Relaxed structures from a DFT study of the reaction Si-O + HF → Si-F + H-O of one molecule with one Si-O bond in densified amorphous SiO2

They can include metastable forms, forms that only their symmetry keeps from distorting, and reference structures, such as a clean host or a free molecule. Many lattices were held, and may come from another functional. Learned potentials proposed many of the starting structures, and made any amorphous part.

A cell of the film with the gas or its products, at a minimum along the reaction's path (1 F, 1 H, 80 O and 40 Si atoms), relaxed in r2SCAN+rVV10:
122
Lattice="11.6234 0.0906 0.259 0.0904 11.5433 0.0613 0.2577 0.0602 11.6599" pbc="T T T"
Si 0.669 8.522 0.184
O 5.439 3.999 0.638
O 4.187 6.964 0.771
O 9.744 5.784 1.015
O 8.391 1.211 1.14
O 1.086 3.368 1.163
Si 3.579 0.503 1.251
O 4.817 1.559 1.287
O 6.905 9.138 1.269
O 0.526 7.596 1.49
Si 4.905 3.083 1.869
O 2.292 1.139 2
O 4.065 10.643 1.996
O 9.632 3.323 2.214
Si 1.968 2.693 2.348
Si 9.361 4.935 2.344
O 3.403 3.47 2.368
Si 4.215 6.893 2.404
Si 9.135 1.808 2.45
O 9.14 9.785 2.522
O 7.792 5.192 2.587
O 10.305 0.682 2.741
Si 7.518 9.594 2.692
O 2.686 6.488 2.793
Si 1.428 7.514 2.84
O 2.007 9.026 2.911
O 5.323 5.921 3.047
O 5.916 3.408 3.093
O 4.488 8.363 3.066
Si 3.481 9.637 3.106
H 5.535 0.355 3.248
O 6.962 11.031 3.335
Si 6.492 4.877 3.481
Si 10.048 10.763 3.462
O 10.211 5.492 3.588
F 5.009 0.988 3.745
O 8.1 1.766 3.726
O 1.153 2.729 3.734
O 7.102 8.491 3.798
O 0.538 7.011 4.063
O 11.315 10.052 4.123
Si 7.665 0.383 4.465
O 3.354 10.482 4.463
O 9.101 11.071 4.745
Si 10.837 6.346 4.801
O 0.802 0.377 4.981
O 6.987 4.951 5.019
Si 0.879 1.978 5.147
O 9.824 7.497 5.33
Si 6.474 8.633 5.283
Si 0.26 10.461 5.309
O 5.52 9.896 5.562
O 5.703 7.288 5.734
O 1.205 9.262 5.803
Si 4.17 10.746 5.82
O 7.019 0.469 5.921
O 11.158 5.331 6.019
O 4.289 0.743 6.093
O 11.148 2.666 6.053
O 2.084 2.284 6.155
O 7.74 8.842 6.26
O 3.245 7.759 6.368
O 8.949 3.931 6.517
Si 7.674 4.928 6.49
O 4.422 3.275 6.556
Si 8.897 7.779 6.627
Si 10.555 4.004 6.74
Si 3.514 1.957 6.787
O 10.824 10.734 6.762
Si 2.298 8.936 6.919
O 8.226 6.367 7.033
Si 4.663 7.278 6.981
O 3.268 10.223 7.072
Si 7.13 0.164 7.518
O 6.555 4.453 7.536
O 4.347 5.794 7.453
Si 4.957 4.335 7.646
O 9.698 8.544 7.807
Si 9.971 10.149 7.989
O 8.627 11.05 8.038
O 6.903 1.653 8.129
O 5.262 8.216 8.164
O 6.067 10.732 8.193
O 10.948 4.084 8.312
O 1.657 8.499 8.326
O 3.301 1.584 8.36
O 0.958 5.963 8.661
O 4.392 3.808 9.065
Si 5.51 9.513 9.118
O 10.811 10.267 9.349
Si 1.649 7.251 9.352
Si 11.431 5.054 9.517
Si 3.908 2.365 9.637
Si 6.775 2.06 9.691
O 4.072 9.923 9.744
O 3.169 7.08 9.916
O 6.984 3.617 10.019
O 1.483 11.026 10.026
O 10.122 5.84 10.084
O 5.27 1.651 10.169
O 6.602 9.155 10.292
O 7.972 1.267 10.373
O 0.551 4.125 10.436
O 5.361 5.772 10.421
O 0.676 7.596 10.591
Si 11.524 10.892 10.646
O 2.777 2.657 10.748
Si 2.881 10.463 10.687
O 10.54 0.648 11.016
Si 6.455 4.745 11.039
Si 3.954 6.247 11.076
O 8.812 7.897 11.249
Si 1.859 3.862 11.348
Si 9.197 6.311 11.335
O 8.656 10.517 11.344
O 3.432 0.165 11.411
Si 8.951 0.536 11.389
O 7.775 5.562 11.41
Si 7.791 9.158 11.412
O 2.854 5.13 11.494
O 2.414 9.255 11.69
O 11.489 9.889 11.946

A cell of the film with the gas or its products, at a minimum along the reaction's path (1 F, 1 H, 80 O and 40 Si atoms), relaxed in r2SCAN+rVV10:
122
Lattice="11.6234 0.0906 0.259 0.0904 11.5433 0.0613 0.2577 0.0602 11.6599" pbc="T T T"
Si 0.676 8.543 0.202
O 5.448 3.969 0.589
O 4.186 6.972 0.766
O 9.768 5.782 0.982
O 8.4 1.24 1.115
O 1.101 3.363 1.153
Si 3.61 0.512 1.272
O 6.91 9.053 1.26
O 4.854 1.546 1.42
O 0.536 7.622 1.513
Si 4.927 3.111 1.863
O 2.323 1.154 2.022
O 4.04 10.623 1.959
O 9.649 3.331 2.203
Si 1.987 2.71 2.346
Si 9.388 4.941 2.318
Si 9.131 1.813 2.445
O 3.418 3.499 2.353
Si 4.219 6.92 2.4
O 9.122 9.758 2.502
O 7.823 5.236 2.561
O 10.29 0.674 2.727
Si 7.498 9.566 2.685
O 2.692 6.513 2.8
Si 1.43 7.535 2.866
O 5.348 5.974 3.034
O 1.998 9.05 2.975
O 5.926 3.49 3.069
O 4.484 8.384 3.074
Si 3.482 9.656 3.099
O 6.893 10.963 3.268
Si 6.526 4.941 3.459
Si 9.956 10.778 3.471
O 10.245 5.505 3.557
O 8.081 1.79 3.683
O 1.196 2.753 3.749
O 7.101 8.45 3.805
O 0.544 7.025 4.09
F 5.718 1.298 4.191
O 11.217 10.052 4.153
Si 7.458 0.426 4.375
O 3.39 10.564 4.427
O 8.96 11.125 4.684
Si 10.832 6.354 4.791
O 0.764 0.383 4.942
H 5.143 1.194 5.029
O 7.027 5 4.996
Si 0.852 1.976 5.131
O 9.799 7.485 5.319
Si 6.482 8.62 5.283
O 5.495 9.866 5.593
Si 11.815 10.575 5.565
O 5.694 7.285 5.749
O 1.167 9.314 5.826
Si 4.157 10.71 5.817
O 7.03 0.395 5.957
O 4.298 0.778 5.985
O 11.132 2.681 6.032
O 11.144 5.337 6.011
O 2.042 2.222 6.191
O 7.73 8.84 6.279
O 3.244 7.843 6.361
O 4.384 3.273 6.52
O 8.936 3.942 6.54
Si 7.673 4.952 6.483
Si 8.898 7.784 6.63
Si 10.544 4.013 6.735
Si 3.484 1.963 6.799
O 10.768 10.787 6.763
Si 2.266 8.986 6.933
Si 4.64 7.298 6.979
O 8.226 6.376 7.059
O 3.22 10.306 7.069
O 4.283 5.804 7.413
Si 7.141 0.135 7.537
O 6.513 4.472 7.483
Si 4.921 4.354 7.608
O 9.723 8.547 7.793
Si 9.97 10.152 8.006
O 6.886 1.638 8.125
O 8.612 11.02 8.129
O 5.232 8.214 8.18
O 6.045 10.729 8.206
O 10.974 4.085 8.298
O 1.664 8.525 8.344
O 3.375 1.529 8.352
O 0.962 5.986 8.66
O 4.366 3.806 9.02
Si 5.504 9.508 9.136
O 10.854 10.254 9.34
Si 1.651 7.268 9.364
Si 11.438 5.063 9.504
Si 3.927 2.366 9.635
Si 6.793 2.077 9.679
O 4.068 9.933 9.763
O 3.172 7.09 9.918
O 6.997 3.645 9.964
O 1.498 11.054 10.048
O 10.121 5.84 10.055
O 5.291 1.695 10.202
O 6.602 9.137 10.292
O 7.989 1.289 10.357
O 0.556 4.139 10.428
O 5.358 5.772 10.407
O 0.693 7.606 10.613
Si 11.535 10.899 10.646
O 2.766 2.66 10.71
Si 2.894 10.493 10.717
O 10.536 0.645 10.994
Si 6.467 4.751 11.01
Si 3.958 6.253 11.073
O 8.837 7.902 11.209
Si 1.863 3.865 11.335
Si 9.207 6.317 11.313
O 8.63 10.525 11.349
O 3.462 0.208 11.416
Si 8.948 0.54 11.383
O 7.779 5.573 11.396
Si 7.796 9.144 11.412
O 2.866 5.125 11.485
O 2.418 9.288 11.72
O 11.491 9.9 11.946

A cell of the film after the reaction (1 F, 1 H, 80 O and 40 Si atoms), relaxed in r2SCAN+rVV10:
122
Lattice="11.6234 0.0906 0.259 0.0904 11.5433 0.0613 0.2577 0.0602 11.6599" pbc="T T T"
Si 0.694 8.517 0.196
O 11.239 9.807 0.311
O 5.472 4.026 0.76
O 4.158 6.979 0.805
O 9.747 5.79 0.959
O 7.13 8.409 1.098
O 1.074 3.381 1.167
Si 3.551 0.55 1.312
O 8.434 1.2 1.254
O 4.801 1.573 1.484
O 0.584 7.582 1.501
Si 4.89 3.125 1.98
O 4.034 10.671 2.03
O 2.263 1.174 2.059
O 9.746 3.32 2.169
O 6.799 10.733 2.211
H 5.83 10.768 2.176
Si 9.398 4.922 2.292
Si 1.936 2.735 2.376
O 3.369 3.518 2.421
Si 4.233 6.918 2.434
Si 7.534 9.311 2.39
O 9.154 9.622 2.406
Si 9.21 1.833 2.523
O 7.819 5.091 2.586
O 10.265 0.609 2.857
O 2.712 6.524 2.872
Si 1.435 7.529 2.883
O 1.965 9.064 2.999
O 5.375 5.968 3.054
O 4.481 8.409 3.059
Si 3.453 9.658 3.146
O 5.858 3.44 3.241
Si 9.8 10.692 3.446
Si 6.522 4.905 3.522
O 10.241 5.526 3.521
O 1.103 2.769 3.748
O 7.098 8.533 3.741
O 8.273 1.982 3.865
F 6.044 0.76 4.013
O 0.52 7.046 4.094
O 10.989 10.018 4.293
O 8.512 10.996 4.393
O 3.384 10.538 4.478
Si 7.508 0.751 4.611
Si 10.828 6.332 4.782
O 0.702 0.371 4.917
Si 0.819 1.964 5.128
O 7.024 5.042 5.054
Si 6.528 8.742 5.23
O 9.776 7.42 5.347
O 5.625 10.048 5.531
Si 11.716 10.604 5.617
O 5.692 7.426 5.679
Si 4.234 10.825 5.808
O 1.102 9.394 5.918
O 4.325 0.85 5.983
O 11.078 2.63 6.025
O 11.174 5.287 5.966
O 2.034 2.23 6.144
O 7.322 0.698 6.188
O 7.779 8.884 6.236
O 3.217 7.866 6.288
O 4.343 3.368 6.518
Si 7.665 4.976 6.548
O 8.943 3.986 6.59
Si 8.889 7.791 6.644
Si 3.501 2.005 6.74
Si 10.558 3.99 6.723
O 10.629 10.874 6.778
Si 4.639 7.374 6.905
Si 2.299 9.037 6.918
O 8.173 6.419 7.12
O 3.313 10.305 7.053
O 4.355 5.88 7.379
O 6.521 4.455 7.549
Si 4.915 4.405 7.618
Si 7.194 0.232 7.717
O 9.728 8.563 7.792
O 5.196 8.298 8.117
Si 9.952 10.161 8.061
O 6.049 10.801 8.216
O 3.35 1.612 8.317
O 6.928 1.7 8.343
O 11.071 4.035 8.258
O 1.744 8.536 8.344
O 8.602 11.009 8.33
O 0.979 5.992 8.643
O 4.333 3.882 9.033
Si 5.497 9.55 9.109
Si 1.68 7.271 9.349
O 10.909 10.229 9.344
Si 11.481 5.027 9.466
Si 3.869 2.435 9.609
O 4.086 9.981 9.791
Si 6.721 2.067 9.889
O 3.189 7.073 9.934
O 10.112 5.696 10.002
O 1.475 11.081 10.101
O 7.014 3.615 10.169
O 6.624 9.102 10.217
O 5.177 1.754 10.275
O 0.566 4.149 10.429
O 5.353 5.746 10.488
O 7.759 1.131 10.632
O 0.707 7.6 10.592
O 2.721 2.672 10.708
Si 2.884 10.507 10.734
Si 11.511 10.884 10.684
O 8.988 7.848 10.87
O 10.428 0.569 11.041
Si 6.468 4.773 11.143
Si 3.948 6.251 11.114
Si 9.24 6.277 11.234
Si 7.867 8.96 11.271
Si 1.85 3.878 11.356
O 7.769 5.646 11.431
O 3.426 0.207 11.473
Si 8.864 0.426 11.534
O 2.856 5.129 11.533
O 8.603 10.392 11.468
O 2.429 9.277 11.717

A cell of the film with the gas or its products, at a minimum along the reaction's path (1 F, 1 H, 80 O and 40 Si atoms), relaxed in r2SCAN+rVV10:
122
Lattice="11.391 0.0781 -0.3964 0.078 11.807 0.0343 -0.3978 0.0346 11.3801" pbc="T T T"
Si 10.958 3.977 -0.161
Si 7.052 1.099 -0.142
Si 4.177 0.909 0.142
Si 2.391 5.027 0.119
O 3.05 8.942 0.115
Si 6.636 4.077 0.233
O 7.756 5.261 0.239
O 11.296 2.427 0.302
O 7.374 2.631 0.295
Si 10.675 10.679 0.365
Si 4.469 9.626 0.525
O 4.073 11.189 0.643
O 0.888 10.391 0.686
O 2.374 6.385 0.997
O 2.978 3.86 1.052
O 9.941 9.439 1.072
O 7.176 11.82 1.108
O 10.201 0.204 1.162
O 10.482 4.7 1.212
O 4.404 1.793 1.483
O 5.604 4.146 1.483
Si 10.797 1.615 1.64
Si 4.25 3.348 1.89
O 5.065 9.002 1.895
O 8.771 7.444 2.211
O 9.69 2.531 2.385
O 6.3 6.66 2.445
Si 9.269 8.963 2.454
Si 9.798 4.143 2.584
Si 2.342 6.823 2.559
O 1.268 8.037 2.696
Si 7.145 11.339 2.651
O 8.352 4.834 2.755
O 8.021 9.96 2.823
Si 7.824 6.352 2.939
O 0.649 1.312 3.02
Si 5.276 7.819 2.974
O 3.798 7.218 3.138
O 5.622 11.181 3.212
O 3.004 0.292 3.357
O 7.753 0.742 3.449
O 3.933 3.588 3.448
O 2.017 5.521 3.472
O 10.45 8.911 3.582
O 0.946 10.572 3.738
Si 1.48 0.261 3.913
O 10.711 4.45 3.879
Si 0.677 8.978 3.898
Si 4.301 11.343 4.132
Si 2.918 4.482 4.349
O 5.91 8.282 4.414
O 7.903 6.6 4.533
O 3.636 9.933 4.633
Si 8.003 0.751 5.035
O 1.793 3.53 5.005
O 1.51 8.444 5.199
O 9.494 0.232 5.336
O 4.577 0.38 5.436
Si 6.875 7.442 5.445
O 1.468 0.718 5.462
Si 0.282 3.877 5.477
O 3.809 5.211 5.475
O 7.685 2.189 5.707
O 11.096 2.594 5.747
O 7.115 11.432 5.739
Si 2.796 9.204 5.822
O 6.014 6.4 6.308
O 10.052 7.086 6.323
O 7.762 8.394 6.421
O 5.765 3.768 6.509
O 10.084 9.725 6.522
O 0.416 5.07 6.569
Si 4.991 5.19 6.575
O 3.883 8.265 6.609
Si 5.761 11.755 6.571
Si 0.67 1.346 6.732
Si 9.987 11.314 6.765
Si 9.304 8.378 6.944
O 2.165 10.222 6.926
Si 6.761 2.598 6.988
Si 10.7 5.828 7.112
O 5.345 10.39 7.291
O 9.6 4.68 7.44
O -0.066 0.102 7.457
O 5.964 1.252 7.467
Si 4.686 9.006 7.818
O 1.522 2.057 7.917
O 8.895 11.624 7.922
O 4.378 5.38 8.056
O 7.669 3.107 8.226
O 3.165 0.209 8.459
Si 2.509 10.568 8.474
O 5.786 8.166 8.622
O 9.438 8.267 8.574
Si 8.649 4.294 8.683
O 3.709 2.959 8.794
Si 2.715 1.696 8.949
O -0.128 6.326 8.921
O 3.572 9.432 8.905
O 7.79 5.629 9.079
Si 4.074 4.445 9.327
F 11.003 1.315 9.435
O 7.359 10.09 9.44
Si 8.454 11.268 9.428
Si 10.497 7.445 9.521
O 1.351 10.398 9.582
Si 6.437 8.879 9.937
O 9.485 3.887 10.02
O 7.742 0.75 10.121
O 2.895 5.176 10.167
O 9.751 10.772 10.235
O 5.384 4.285 10.256
Si 7.985 6.339 10.536
O 5.146 1.066 10.64
O 2.555 1.492 10.581
O 9.587 6.677 10.643
O 0.235 8.252 10.63
H -0.349 1.594 10.716
O 7.216 7.729 10.728
Si 1.218 9.501 10.938
O 5.297 9.485 10.886
O 0.501 4.632 11.066

A cell of the film with the gas or its products, at a minimum along the reaction's path (1 F, 1 H, 80 O and 40 Si atoms), relaxed in r2SCAN+rVV10:
122
Lattice="11.391 0.0781 -0.3964 0.078 11.807 0.0343 -0.3978 0.0346 11.3801" pbc="T T T"
Si 10.983 3.928 -0.282
Si 6.95 1.055 -0.131
O 11.216 2.367 0.121
O 7.759 5.19 0.147
O 3.052 8.954 0.123
Si 6.647 4.01 0.185
O 7.376 2.565 0.301
Si 2.454 5.012 0.252
Si 10.595 10.625 0.339
H 2.128 1.802 0.422
Si 4.192 0.841 0.481
Si 4.498 9.55 0.586
O 0.793 10.256 0.655
O 4.211 11.097 0.896
O 9.813 9.384 1.008
O 10.132 0.147 1.145
O 3.03 3.779 1.139
O 10.402 4.635 1.068
O 2.496 6.356 1.141
O 7.131 11.767 1.104
O 5.637 4.174 1.44
Si 10.769 1.588 1.47
O 4.605 1.78 1.753
O 5.085 8.851 1.918
Si 4.352 3.36 1.985
O 9.743 2.49 2.344
O 8.691 7.408 2.28
Si 9.198 8.933 2.432
Si 9.795 4.113 2.478
O 6.247 6.548 2.583
O 0.751 1.274 2.67
O 8.345 4.786 2.726
Si 2.367 6.8 2.686
Si 7.112 11.31 2.653
O 1.219 7.928 2.77
O 7.976 9.934 2.829
Si 7.794 6.276 3.02
Si 5.275 7.762 3.082
O 3.01 0.275 3.274
O 3.772 7.256 3.344
O 5.613 11.115 3.258
O 7.729 0.725 3.423
O 0.943 10.488 3.355
O 4.068 3.702 3.528
O 10.395 8.942 3.543
Si 1.434 0.165 3.603
O 2.021 5.499 3.566
O 10.744 4.503 3.726
Si 0.618 8.985 3.846
Si 4.277 11.363 4.128
Si 2.938 4.458 4.41
O 5.964 8.282 4.478
O 7.878 6.486 4.626
O 3.576 9.999 4.688
O 1.777 3.439 4.876
Si 7.97 0.764 5.007
O 1.129 0.465 5.14
O 9.458 0.253 5.335
Si 0.274 3.871 5.327
O 1.375 8.67 5.254
O 4.544 0.455 5.399
O 11.02 2.587 5.531
Si 6.894 7.412 5.52
O 7.629 2.212 5.642
O 3.719 5.182 5.612
O 7.081 11.462 5.738
Si 2.684 9.371 5.891
O 10.189 7.167 6.263
Si 0.618 1.306 6.399
O 5.931 6.455 6.382
O 5.774 3.824 6.538
O 0.423 5.028 6.461
O 7.835 8.35 6.462
Si 5.722 11.819 6.541
O 10.111 9.802 6.561
Si 4.949 5.209 6.656
O 3.702 8.389 6.714
Si 9.973 11.392 6.783
Si 9.394 8.406 6.941
Si 6.755 2.625 6.955
Si 10.722 5.824 6.999
O 2.149 10.453 6.992
O 1.869 1.994 7.143
O 9.534 4.741 7.242
O 5.277 10.479 7.282
O 5.917 1.308 7.445
O -0.108 0.288 7.458
Si 4.571 9.144 7.867
O 8.864 11.682 7.926
O 4.327 5.33 8.136
O 7.731 3.075 8.158
Si 8.68 4.311 8.544
O 5.643 8.218 8.611
O 9.557 8.247 8.561
Si 2.343 10.679 8.593
Si 2.237 1.915 8.71
O 2.7 0.38 8.9
O -0.132 6.201 8.867
O 3.368 2.998 9.024
O 7.779 5.603 8.981
O 3.554 9.687 8.993
F 0.877 2.317 9.437
Si 4.009 4.425 9.421
O 7.365 10.001 9.377
Si 8.374 11.25 9.4
Si 10.539 7.328 9.498
O 1.145 10.178 9.543
O 9.609 3.931 9.813
Si 6.396 8.839 9.914
O 7.55 0.682 10.062
O 5.386 4.121 10.203
O 9.702 10.839 10.205
O 2.994 5.276 10.345
Si 7.968 6.279 10.454
O 9.561 6.614 10.588
O 7.171 7.651 10.644
O 0.298 8.022 10.7
O 4.994 1.082 10.774
O 5.319 9.451 10.929
Si 1.171 9.361 10.953
O 0.574 4.642 11.158
O 2.362 1.33 11.275

A cell of the film after the reaction (1 F, 1 H, 80 O and 40 Si atoms), relaxed in r2SCAN+rVV10:
122
Lattice="11.391 0.0781 -0.3964 0.078 11.807 0.0343 -0.3978 0.0346 11.3801" pbc="T T T"
Si 10.972 3.924 -0.283
Si 6.956 1.059 -0.125
O 2.754 1.285 -0.085
O 11.196 2.362 0.116
O 3.054 8.947 0.126
Si 6.643 4.016 0.186
Si 2.446 5.004 0.248
O 7.754 5.198 0.151
O 7.373 2.571 0.308
Si 10.597 10.621 0.34
H 2.218 1.915 0.415
Si 4.198 0.837 0.48
Si 4.5 9.547 0.583
O 0.793 10.245 0.661
O 4.211 11.093 0.891
O 9.809 9.38 1.003
O 3.019 3.762 1.131
O 10.397 4.633 1.069
O 2.49 6.345 1.14
O 7.138 11.768 1.107
O 10.135 0.139 1.153
O 5.624 4.182 1.434
Si 10.767 1.584 1.47
O 4.611 1.781 1.752
O 5.092 8.849 1.913
Si 4.347 3.358 1.982
O 9.737 2.484 2.343
O 8.696 7.402 2.279
Si 9.199 8.929 2.429
Si 9.791 4.106 2.478
O 6.25 6.547 2.582
O 0.748 1.282 2.674
O 8.341 4.78 2.73
Si 2.365 6.799 2.683
Si 7.114 11.305 2.655
O 1.222 7.932 2.765
O 7.975 9.928 2.828
Si 7.796 6.273 3.021
Si 5.278 7.759 3.078
O 3.012 0.277 3.27
O 3.773 7.252 3.334
O 5.613 11.113 3.256
O 7.729 0.719 3.429
O 0.944 10.492 3.355
O 4.06 3.705 3.523
O 10.397 8.941 3.538
Si 1.435 0.169 3.6
O 2.015 5.502 3.567
O 10.741 4.495 3.727
Si 0.62 8.987 3.841
Si 4.277 11.364 4.125
Si 2.934 4.462 4.409
O 5.961 8.279 4.477
O 7.88 6.488 4.626
O 3.575 10.002 4.686
O 1.776 3.441 4.879
Si 7.969 0.761 5.013
O 1.136 0.465 5.139
O 9.459 0.255 5.34
Si 0.272 3.868 5.329
O 1.376 8.67 5.25
O 4.547 0.458 5.394
O 11.025 2.583 5.538
Si 6.893 7.412 5.52
O 7.625 2.21 5.643
O 3.718 5.188 5.607
O 7.08 11.46 5.747
Si 2.685 9.371 5.889
O 10.188 7.169 6.263
Si 0.625 1.302 6.4
O 5.932 6.453 6.383
O 5.767 3.822 6.53
O 0.417 5.028 6.46
O 7.833 8.351 6.461
Si 5.717 11.821 6.543
O 10.109 9.803 6.567
Si 4.946 5.21 6.653
O 3.705 8.388 6.708
Si 9.976 11.394 6.787
Si 9.391 8.406 6.942
Si 6.749 2.626 6.953
Si 10.717 5.824 6.999
O 2.148 10.45 6.994
O 1.879 1.986 7.144
O 9.524 4.746 7.24
O 5.265 10.486 7.289
O 5.912 1.311 7.446
O -0.102 0.285 7.458
Si 4.569 9.142 7.866
O 8.869 11.692 7.93
O 4.322 5.327 8.133
O 7.721 3.082 8.157
Si 8.671 4.316 8.543
O 5.651 8.223 8.606
O 9.554 8.245 8.562
Si 2.342 10.672 8.596
Si 2.246 1.906 8.71
O 2.708 0.371 8.905
O -0.136 6.198 8.866
O 3.376 2.989 9.029
O 7.774 5.609 8.984
O 3.546 9.67 8.993
F 0.888 2.31 9.439
Si 4.009 4.421 9.42
O 7.367 10.012 9.377
Si 8.38 11.258 9.404
Si 10.538 7.326 9.497
O 1.143 10.18 9.55
O 9.6 3.934 9.811
Si 6.401 8.847 9.911
O 7.562 0.691 10.07
O 5.388 4.124 10.201
O 9.708 10.84 10.206
O 2.99 5.267 10.344
Si 7.966 6.284 10.457
O 9.561 6.614 10.589
O 7.174 7.66 10.644
O 0.301 8.017 10.696
O 5.002 1.078 10.776
O 5.319 9.456 10.922
Si 1.172 9.356 10.956
O 0.567 4.631 11.155

A cell of the film with the gas or its products, at a minimum along the reaction's path (1 F, 1 H, 80 O and 40 Si atoms), relaxed in r2SCAN+rVV10:
122
Lattice="11.391 0.0781 -0.3964 0.078 11.807 0.0343 -0.3978 0.0346 11.3801" pbc="T T T"
Si 10.955 3.871 -0.174
Si 6.987 1.063 -0.138
Si 4.121 0.9 0.131
Si 2.374 4.959 0.116
O 3.039 8.893 0.126
Si 6.609 4.04 0.216
O 7.755 5.197 0.218
O 7.322 2.588 0.31
O 11.309 2.353 0.368
Si 10.632 10.656 0.356
Si 4.454 9.599 0.517
O 4.065 11.16 0.586
H 1.389 1.473 0.675
O 0.813 10.228 0.729
O 2.344 6.324 0.988
O 9.775 9.436 0.961
F 1.904 0.796 1.11
O 2.942 3.798 1.071
O 7.113 11.779 1.105
O 10.196 0.139 1.232
O 10.43 4.644 1.158
O 4.438 1.773 1.468
O 5.565 4.158 1.453
Si 10.723 1.575 1.708
Si 4.244 3.318 1.889
O 5.037 9.016 1.912
O 8.752 7.423 2.177
O 9.563 2.511 2.332
O 6.277 6.667 2.437
Si 9.206 8.958 2.392
Si 9.745 4.114 2.54
Si 2.323 6.786 2.546
O 8.321 4.835 2.75
O 1.25 8.001 2.684
Si 7.077 11.308 2.65
O 7.945 9.918 2.815
Si 7.799 6.353 2.927
Si 5.249 7.819 2.972
O 3.777 7.198 3.116
O 0.461 1.338 3.237
O 5.554 11.196 3.232
O 2.941 0.361 3.45
O 7.733 0.695 3.433
O 3.941 3.567 3.45
O 2.01 5.49 3.474
O 10.424 8.942 3.483
O 0.946 10.567 3.727
O 10.698 4.384 3.814
Si 0.657 8.975 3.861
Si 1.411 0.269 3.982
Si 4.242 11.368 4.168
Si 2.913 4.449 4.349
O 5.873 8.283 4.416
O 7.888 6.621 4.516
O 3.577 9.958 4.674
Si 7.976 0.725 5.016
O 1.783 3.487 4.991
O 1.462 8.442 5.184
O 9.469 0.218 5.346
Si 0.262 3.844 5.429
Si 6.856 7.451 5.435
O 4.552 0.389 5.471
O 3.793 5.18 5.484
O 1.403 0.644 5.56
O 7.649 2.169 5.673
O 11.062 2.591 5.746
O 7.088 11.411 5.725
Si 2.733 9.201 5.844
O 5.999 6.402 6.291
O 10.03 7.074 6.303
O 7.749 8.396 6.415
O 5.773 3.775 6.525
O 0.386 5.064 6.495
O 10.074 9.723 6.539
Si 4.984 5.19 6.575
O 3.839 8.275 6.625
Si 5.75 11.744 6.579
Si 0.602 1.347 6.781
Si 9.928 11.308 6.786
Si 9.291 8.365 6.937
Si 6.752 2.58 6.974
O 2.066 10.166 6.979
Si 10.681 5.799 7.065
O 5.345 10.381 7.306
O 9.595 4.638 7.4
O 5.96 1.239 7.47
O -0.18 0.167 7.579
Si 4.665 9.006 7.826
O 8.799 11.591 7.915
O 1.451 2.072 7.965
O 4.381 5.412 8.059
O 7.691 3.05 8.2
O 3.129 0.212 8.387
Si 2.48 10.566 8.496
O 3.735 2.972 8.642
O 5.771 8.156 8.613
O 9.432 8.23 8.564
Si 8.67 4.234 8.658
Si 2.747 1.719 8.869
O -0.144 6.267 8.883
O 3.567 9.453 8.923
O 7.814 5.562 9.067
Si 4.075 4.424 9.29
Si 8.419 11.255 9.444
Si 10.496 7.39 9.489
O 7.398 10.022 9.517
O 1.359 10.431 9.652
Si 6.431 8.82 9.949
O 9.515 3.772 9.974
O 7.681 0.724 10.125
O 5.375 4.231 10.223
O 2.883 5.093 10.165
O 9.8 10.908 10.203
O 2.604 1.576 10.489
Si 7.993 6.275 10.523
O 5.098 1.036 10.618
O 9.593 6.631 10.622
O 0.26 8.194 10.553
O 7.194 7.644 10.71
O 5.29 9.41 10.9
Si 1.204 9.446 10.951
O 0.494 4.539 11.054
